Relaxed crystal structures

AcMg2Cd4 (I4/mmm), relaxed in r2SCAN:
{"group": "I4/mmm", "cell": {"a": 7.631, "c": 5.867}, "sites": [["Ac", "2a", 0, 0, 0], ["Mg", "4d", 0, 0.5, 0.25], ["Cd", "8h", 0.3073, 0.3073, 0]]}

AcMg2Ag4 (I4/mmm), relaxed in r2SCAN:
{"group": "I4/mmm", "cell": {"a": 7.281, "c": 5.725}, "sites": [["Ac", "2a", 0, 0, 0], ["Mg", "4d", 0, 0.5, 0.25], ["Ag", "8h", 0.3081, 0.3081, 0]]}

AcMgAl3 (I-4m2), relaxed in r2SCAN:
{"group": "I-4m2", "cell": {"a": 4.54, "c": 11.478}, "sites": [["Ac", "2a", 0, 0, 0], ["Mg", "2c", 0, 0.5, 0.25], ["Al", "2d", 0, 0.5, 0.75], ["Al", "4e", 0, 0, 0.3868]]}

AcCdGa3 (I-4m2), relaxed in r2SCAN:
{"group": "I-4m2", "cell": {"a": 4.573, "c": 10.807}, "sites": [["Ac", "2a", 0, 0, 0], ["Cd", "2c", 0, 0.5, 0.25], ["Ga", "2d", 0, 0.5, 0.75], ["Ga", "4e", 0, 0, 0.384]]}

AcCd2Ga2 (I4/mmm), relaxed in r2SCAN:
{"group": "I4/mmm", "cell": {"a": 4.54, "c": 11.451}, "sites": [["Ac", "2a", 0, 0, 0], ["Cd", "4d", 0, 0.5, 0.25], ["Ga", "4e", 0, 0, 0.3908]]}

AcCd2Al2 (I4/mmm), relaxed in r2SCAN:
{"group": "I4/mmm", "cell": {"a": 4.583, "c": 11.544}, "sites": [["Ac", "2a", 0, 0, 0], ["Cd", "4d", 0, 0.5, 0.25], ["Al", "4e", 0, 0, 0.3881]]}

AcMg2Al2 (I4/mmm), relaxed in PBEsol:
{"group": "I4/mmm", "cell": {"a": 4.55, "c": 12.016}, "sites": [["Ac", "2a", 0, 0, 0], ["Mg", "4d", 0, 0.5, 0.25], ["Al", "4e", 0, 0, 0.393]]}

AcMgCdAl2 (I-4m2), relaxed in r2SCAN:
{"group": "I-4m2", "cell": {"a": 4.577, "c": 11.781}, "sites": [["Ac", "2a", 0, 0, 0], ["Mg", "2c", 0, 0.5, 0.25], ["Cd", "2d", 0, 0.5, 0.75], ["Al", "4e", 0, 0, 0.3902]]}

AcMgCdAl2 (P42/mmc), relaxed in PBEsol:
{"group": "P4_2/mmc", "cell": {"a": 4.521, "c": 11.714}, "sites": [["Ac", "2c", 0, 0.5, 0], ["Mg", "2e", 0, 0, 0.25], ["Cd", "2f", 0.5, 0.5, 0.25], ["Al", "4i", 0, 0.5, 0.3903]]}

Ac2MgCd3Al4 (P-4m2), relaxed in PBEsol:
{"group": "P-4m2", "cell": {"a": 4.525, "c": 11.57}, "sites": [["Ac", "2g", 0, 0.5, 0.2533], ["Mg", "1a", 0, 0, 0], ["Cd", "1b", 0.5, 0.5, 0], ["Cd", "1c", 0.5, 0.5, 0.5], ["Cd", "1d", 0, 0, 0.5], ["Al", "2g", 0, 0.5, 0.6362], ["Al", "2g", 0, 0.5, 0.8584]]}

AcMg2Si2 (P4/mmm), relaxed in PBEsol:
{"group": "P4/mmm", "cell": {"a": 4.373, "c": 5.83}, "sites": [["Ac", "1a", 0, 0, 0], ["Mg", "2e", 0, 0.5, 0.5], ["Si", "2h", 0.5, 0.5, 0.2011]]}

AcCd2Zn2 (I4/mmm), relaxed in r2SCAN:
{"group": "I4/mmm", "cell": {"a": 4.552, "c": 11.321}, "sites": [["Ac", "2a", 0, 0, 0], ["Cd", "4d", 0, 0.5, 0.25], ["Zn", "4e", 0, 0, 0.3894]]}

Ac2Cd3Al5 (P-4m2), relaxed in r2SCAN:
{"group": "P-4m2", "cell": {"a": 4.569, "c": 11.382}, "sites": [["Ac", "2g", 0, 0.5, 0.2468], ["Al", "1a", 0, 0, 0], ["Cd", "1b", 0.5, 0.5, 0], ["Cd", "1c", 0.5, 0.5, 0.5], ["Cd", "1d", 0, 0, 0.5], ["Al", "2g", 0, 0.5, 0.6381], ["Al", "2g", 0, 0.5, 0.8657]]}

Ac2MgCd3Al4 (C222), relaxed in PBEsol:
{"group": "C222", "cell": {"a": 6.402, "b": 11.545, "c": 6.408}, "sites": [["Ac", "4k", 0.25, 0.25, 0.2502], ["Mg", "2a", 0, 0, 0], ["Cd", "2b", 0, 0.5, 0], ["Cd", "2c", 0.5, 0, 0.5], ["Cd", "2d", 0, 0, 0.5], ["Al", "8l", 0.7481, 0.1386, 0.2526]]}

AcAg2Cd (Fm-3m), relaxed in r2SCAN:
{"group": "Fm-3m", "cell": {"a": 7.393}, "sites": [["Ac", "4a", 0, 0, 0], ["Cd", "4b", 0.5, 0.5, 0.5], ["Ag", "8c", 0.25, 0.25, 0.25]]}

Ac4Mg3Cd5Al8 (P-4m2), relaxed in r2SCAN:
{"group": "P-4m2", "cell": {"a": 4.576, "c": 23.48}, "sites": [["Ac", "2g", 0, 0.5, 0.1228], ["Ac", "2g", 0, 0.5, 0.6257], ["Mg", "1d", 0, 0, 0.5], ["Mg", "2f", 0.5, 0.5, 0.2488], ["Cd", "1a", 0, 0, 0], ["Cd", "1b", 0.5, 0.5, 0], ["Cd", "1c", 0.5, 0.5, 0.5], ["Cd", "2e", 0, 0, 0.2486], ["Al", "2g", 0, 0.5, 0.9319], ["Al", "2g", 0, 0.5, 0.8216], ["Al", "2g", 0, 0.5, 0.3193], ["Al", "2g", 0, 0.5, 0.4295]]}
